Relaxed structures: amorphous Ti51Al49 oxide

A learned potential made each cell by melting and quenching, and DFT then relaxed it at 0 K.

A cell of the glass, with its volume free (Al18O65Ti19), relaxed in r2SCAN+rVV10:
102
Lattice="10.2664 0 0 0 10.2664 0 0 0 10.2664" pbc="T T T"
O 0.842 6.611 0.116
Ti 9.204 9.867 0.063
Ti 4.716 4.738 0.156
O 8.516 5.007 0.322
Ti 6.834 7.926 0.292
O 10.01 1.434 0.46
O 7.485 2.267 0.827
O 5.137 8.087 0.887
Al 4.065 1.668 0.991
Ti 1.174 2.539 1.118
O 7.51 9.803 1.078
O 4.241 3.434 1.327
O 3.916 10.071 1.301
O 4.849 5.798 1.549
Ti 7.672 3.95 1.573
Al 0.76 7.485 1.651
O 7.469 7.008 1.763
O 2.509 1.557 1.947
O 9.841 8.885 1.901
Al 7.101 1.004 2.014
O 2.402 7.753 2.162
O 5.419 1.315 2.287
O 1.278 3.864 2.367
Ti 4.093 7.346 2.421
O 8.918 3.594 2.83
O 10.142 6.334 2.827
O 6.336 4.15 2.863
Ti 4.535 4.263 3.081
Al 4.667 10.19 3.109
Al 0.047 4.614 3.35
Ti 8.396 7.066 3.312
O 8.175 1.085 3.404
O 0.346 1.297 3.401
Ti 9.523 9.939 3.421
O 5.065 8.47 3.503
Ti 2.141 1.569 3.744
O 3.784 5.898 3.666
O 3.532 2.925 3.868
O 3.173 0.065 4.112
O 7.986 8.688 4.071
O 7.798 5.84 4.421
O 0.333 8.995 4.432
O 5.799 0.268 4.536
Al 8.903 2.452 4.506
O 10.078 3.92 4.988
O 7.28 2.9 5.283
O 4.885 4.246 5.312
Ti 6.339 8.898 5.289
O 2.631 7.641 5.383
O 1.966 2.18 5.491
Ti 6.64 4.779 5.522
Ti 3.671 6.193 5.603
O 5.509 6.694 5.619
Al 3.449 3.178 5.817
O 2.43 4.754 5.817
O 9.507 1.292 5.874
Al 6.25 1.477 5.932
O 0.163 6.412 5.891
Ti 0.873 8.029 5.914
Al 3.542 10.054 5.866
O 4.334 1.408 6.197
O 7.242 0.018 6.34
Al 0.71 4.73 6.398
O 4.82 8.953 6.438
O 1.858 10.047 6.508
Al 0.878 1.43 6.582
O 7.247 7.785 6.865
O 9.599 8.872 7.01
Al 8.787 0.183 7.134
O 6.73 5.065 7.24
O 0.687 3.054 7.511
O 3.882 6.513 7.618
Ti 5.647 7.308 7.635
O 6.129 2.031 7.66
O 3.44 3.15 7.702
Al 8.71 7.608 7.831
O 1.46 7.844 7.784
O 0.338 0.736 8.144
Al 4.41 1.692 8.075
O 1.214 5.295 8.143
O 8.967 5.954 8.334
O 3.367 0.214 8.516
Ti 1.704 9.553 8.506
O 8.32 3.273 8.627
Al 2.1 3.703 8.769
O 8.297 0.783 8.875
Al 7.488 4.972 8.882
Ti 2.404 6.671 8.889
O 5.8 8.817 8.913
Ti 9.788 2.307 8.981
Al 6.874 2.144 9.271
O 6.384 6.452 9.323
O 8.479 8.353 9.466
Al 10.088 5.41 9.617
O 2.994 8.276 9.601
O 6.222 3.912 9.75
O 3.1 5.035 9.669
O 5.14 1.359 9.799
O 0.464 3.746 9.931
Ti 4.39 9.487 9.917
O 2.471 2.379 10.004
O 0.661 9.337 9.995

A cell of the glass, with its volume free (Al18O65Ti19), relaxed in r2SCAN+rVV10:
102
Lattice="10.4365 0 0 0 10.4365 0 0 0 10.4365" pbc="T T T"
O 5.783 8.056 0.183
O 9.355 3.574 0.507
O 2.207 4.679 0.537
O 1.675 9.641 0.489
O 7.536 9.949 0.8
Al 0.314 0.42 1.03
O 3.482 2.425 0.976
Ti 3.155 0.514 1.256
O 7.1 2.079 1.292
Al 5.287 2.194 1.35
O 1.284 6.936 1.511
O 4.548 5.804 1.563
Al 3.402 4.165 1.783
O 7.705 4.964 1.772
O 9.35 1.099 1.982
O 10.326 9.286 1.969
O 4.896 0.613 2.082
Ti 8.556 2.697 2.101
Al 1.599 8.582 2.091
O 1.538 1.079 2.181
O 8.266 7.643 2.188
Al 5.989 5.037 2.298
O 5.073 3.578 2.407
O 3.232 9.323 2.356
Ti 8.571 9.479 2.362
Al 1.261 6.138 3.067
O 2.55 4.885 3.319
Ti 8.358 6.228 3.29
O 10.101 5.372 3.39
Ti 4.646 9.834 3.619
O 7.962 2.723 3.826
O 1.639 7.725 3.752
O 5.991 8.658 3.815
O 6.578 5.514 3.898
O 3.188 2.031 3.961
Ti 1.422 1.425 4.103
O 8.468 9.751 4.177
O 0.362 2.831 4.327
O 0.727 10.188 4.561
O 5.455 0.838 4.712
O 8.515 7.141 4.783
Al 10.307 4.388 4.911
O 3.398 9.727 4.937
Ti 6.847 1.983 5.127
Al 2.851 4.976 5.095
Al 1.904 8.794 5.154
O 5.432 3.246 5.309
Ti 7.146 8.33 5.323
Al 5.891 5.05 5.513
O 4.302 5.86 5.54
Ti 3.965 1.896 5.579
O 1.175 5.427 5.598
Al 9.705 9.685 5.578
O 8.829 4.512 5.817
O 2.051 1.383 6.042
O 0.387 8.328 6.078
O 3.026 3.629 6.224
O 6.627 6.648 6.31
O 2.694 7.567 6.436
O 5.596 8.857 6.392
O 7.431 1.236 6.573
O 8.204 9.151 6.56
Ti 4.564 7.34 6.904
O 9.897 0.469 6.951
Ti 8.158 5.443 7.139
Ti 1.021 6.897 7.077
O 6.484 4.437 7.168
O 4.526 1.127 7.399
O 9.595 6.589 7.509
Ti 1.109 1.094 7.566
Al 5.232 9.993 7.696
Al 8.315 0.076 7.827
O 0.39 3.058 7.847
Ti 2.288 3.736 7.928
O 1.843 9.944 7.953
O 1.775 5.444 8.332
O 4.159 8.705 8.276
O 4.774 6.232 8.376
Al 5.5 4.594 8.576
O 2.346 2.037 8.705
O 4.078 3.626 8.706
O 8.512 4.392 8.714
O 0.976 7.758 8.846
O 6.631 10.05 8.796
O 8.264 1.519 9.053
Al 4.063 1.81 9.074
Al 9.592 7.55 9.066
O 8.947 9.197 9.114
Ti 9.655 2.7 9.312
Ti 2.583 9.051 9.305
O 7.871 6.999 9.511
O 3.67 0.161 9.915
O 0.215 1.321 9.943
Al 7.313 8.699 9.909
O 5.571 1.878 9.995
O 6.229 5.054 10.11
Al 7.049 0.951 10.212
Ti 1.49 6.112 10.24
O 9.999 6.137 10.22
O 3.056 7.298 10.157
Ti 8.238 5.27 10.325
Ti 4.813 6.678 10.352

A cell of the glass, with its volume free (Al18O65Ti19), relaxed in r2SCAN+rVV10:
102
Lattice="10.3627 0 0 0 10.3627 0 0 0 10.3627" pbc="T T T"
O 2.386 2.147 0.054
O 7.532 6.583 0.068
Al 8.939 4.037 0.319
O 4.787 5.003 0.283
O 3.041 7.316 0.32
O 6.181 9.831 0.492
Ti 3.859 3.249 0.586
Al 0.761 1.402 0.818
O 10.332 3.146 0.936
O 9.704 7.96 0.9
Al 6.321 5.687 1.048
O 1.7 10.106 0.96
O 5.628 7.396 1.136
O 7.438 4.143 1.231
O 4.189 1.257 1.805
O 2.515 4.345 1.789
Al 4.044 7.536 1.799
Ti 5.493 0.115 2.128
O 9.941 0.817 2.089
Al 0.827 4.101 2.122
O 10.257 5.583 2.099
O 6.967 1.532 2.178
O 3.858 9.211 2.247
Al 2.726 0.269 2.366
O 1.737 1.828 2.42
O 4.788 3.567 2.494
Ti 9.878 7.229 2.57
Al 8.394 0.683 2.788
Ti 6.589 3.363 2.839
O 6.382 5.423 2.84
Al 3.577 4.733 3.112
O 3.918 6.446 3.166
O 1.011 7.985 3.174
O 8.037 9.39 3.211
Ti 0.506 1.594 3.768
O 0.444 3.511 3.768
O 5.581 10.225 3.98
O 2.014 0.065 4.101
O 7.955 4.037 4.158
O 8.843 6.79 4.185
O 6.219 7.534 4.156
O 8.951 1.458 4.313
Ti 7.269 5.785 4.391
O 6.266 2.375 4.58
O 2.804 4.515 4.692
Ti 7.039 9.083 4.677
Al 4.641 6.94 4.821
Ti 1.659 8.599 4.774
O 3.706 2.071 5.228
Al 7.908 2.582 5.211
O 3.124 7.777 5.238
O 5.308 5.259 5.321
Al 5.262 1.069 5.422
Ti 1.196 3.86 5.517
O 1.008 1.932 5.568
O 0.546 7.473 5.796
Al 2.528 0.809 5.946
O 6.754 0.158 6.056
Ti 4.089 3.764 6.099
Al 9.174 6.98 6.081
O 8.228 8.566 6.131
O 10.351 4.973 6.26
O 7.618 6.014 6.293
O 4.09 10.284 6.307
O 5.328 7.626 6.419
O 1.419 9.644 6.459
O 8.164 2.776 6.919
O 5.332 2.655 7.012
O 2.436 3.604 6.974
Ti 5.952 6.022 7.321
Al 4.458 8.881 7.287
O 9.37 0.291 7.484
O 4.239 5.235 7.529
Ti 1.378 7.687 7.523
Ti 7.659 9.786 7.551
O 2.155 1.18 7.742
O 9.781 6.953 7.854
Al 0.716 0.068 7.994
Al 0.088 5.216 8.096
O 3.137 8.041 8.133
Ti 9.14 2.038 8.316
O 0.19 3.403 8.266
O 1.708 6.037 8.333
O 6.69 4.669 8.425
O 5.773 9.369 8.372
Ti 6.47 2.926 8.452
O 7.119 1.005 8.574
Ti 1.874 2.707 8.71
O 5.397 6.897 8.921
O 0.917 8.916 8.932
O 7.945 8.55 9.008
Ti 3.665 5.924 9.204
O 0.265 1.204 9.407
O 2.981 4.141 9.445
Al 5.515 0.443 9.482
O 8.211 2.877 9.576
O 3.801 10.16 9.629
O 9.637 5.343 9.703
O 5.206 2.267 9.799
Ti 9.066 7.21 9.757
Al 6.355 8.132 9.965
Ti 2.536 9.042 10.05

A cell of the glass, with its volume free (Al18O65Ti19), relaxed in r2SCAN+rVV10:
102
Lattice="10.3462 0 0 0 10.3462 0 0 0 10.3462" pbc="T T T"
O 1.646 5.539 0.033
Ti 7.973 2.502 0.109
Ti 5.419 4.219 0.075
Al 0.606 10.162 0.092
O 1.202 1.434 0.192
O 6.245 5.846 0.299
Al 3.658 8.845 0.322
O 5.463 9.39 0.634
Ti 5.478 0.976 0.844
O 6.049 2.806 1.147
Ti 10.283 5.006 1.191
O 3.456 7.243 1.18
O 7.922 7.332 1.221
Al 2.731 5.599 1.45
O 0.317 7.089 1.439
O 9.89 9.711 1.434
O 8.969 3.642 1.45
Al 1.688 2.261 1.597
O 4.167 4.577 1.609
O 1.59 3.997 1.772
O 3.168 9.608 1.926
Al 6.569 6.447 1.963
Al 9.189 8.182 2.074
O 3.263 1.999 2.406
O 7.965 1.683 2.526
O 5.384 0.597 2.833
O 0.66 1.484 2.802
Ti 9.385 0.558 2.851
O 5.551 7.542 2.926
O 7.769 9.382 2.864
O 7.036 5.088 2.985
O 9.843 5.369 2.971
Ti 3.367 7.975 2.986
Al 8.639 4.041 3.21
O 2.395 6.054 3.188
Al 3.565 0.407 3.263
Ti 3.628 3.729 3.292
Al 0.624 6.73 3.613
Ti 6.56 1.865 3.743
Ti 6.196 9.127 3.735
O 9.533 7.81 3.786
O 1.746 8.311 3.821
O 5.113 2.998 3.992
O 4.174 9.232 4.18
O 9.864 3.047 4.277
O 9.59 0.063 4.507
O 2.267 3.423 4.531
O 4.308 5.217 4.526
O 2.314 0.551 4.607
O 7.558 3.344 4.588
Ti 1.1 2.021 4.717
Ti 6.132 4.773 4.772
O 6.619 0.702 5.067
Al 8.875 8.827 5.122
O 0.843 5.925 5.237
Al 2.663 5.719 5.261
O 7.049 8.52 5.25
Al 2.309 9.162 5.402
O 7.135 6.051 5.461
O 2.942 7.399 5.846
Al 9.106 2.948 5.877
O 0.292 2.08 6.465
O 9.105 7.506 6.51
O 0.834 9.126 6.511
O 5.957 4.177 6.643
Al 10.035 5.965 6.567
O 9.062 4.5 6.702
O 3.504 9.626 6.708
O 8.532 9.945 6.709
Al 7.182 0.751 6.762
O 3.029 4.822 6.8
Ti 7.027 7.247 6.849
O 4.195 2.122 7.031
O 7.873 2.332 7.003
O 5.287 7.13 7.154
Al 4.4 3.799 7.318
Ti 3.719 7.91 7.502
Al 7.492 4.072 7.631
Ti 9.838 9.112 7.66
O 5.97 0.208 7.848
Ti 3.943 0.649 7.972
O 0.691 6.044 8.01
O 7.511 5.86 8.127
O 2.134 0.883 8.2
Ti 0.678 1.85 8.422
Ti 2.173 5.059 8.478
O 1.434 3.473 8.709
O 7.237 8.261 8.736
O 2.758 6.984 8.779
O 10.119 0.081 8.903
O 4.186 4.315 9.039
O 4.299 9.048 8.979
O 6.909 3.581 9.286
O 9.717 7.912 9.26
Al 6.166 9.551 9.302
O 9.31 2.43 9.386
Ti 8.014 6.763 9.698
Ti 0.998 7.244 9.803
O 4.31 1.217 9.892
O 9.325 5.531 10.057
O 1.805 8.902 10.149
O 7.098 0.771 10.222
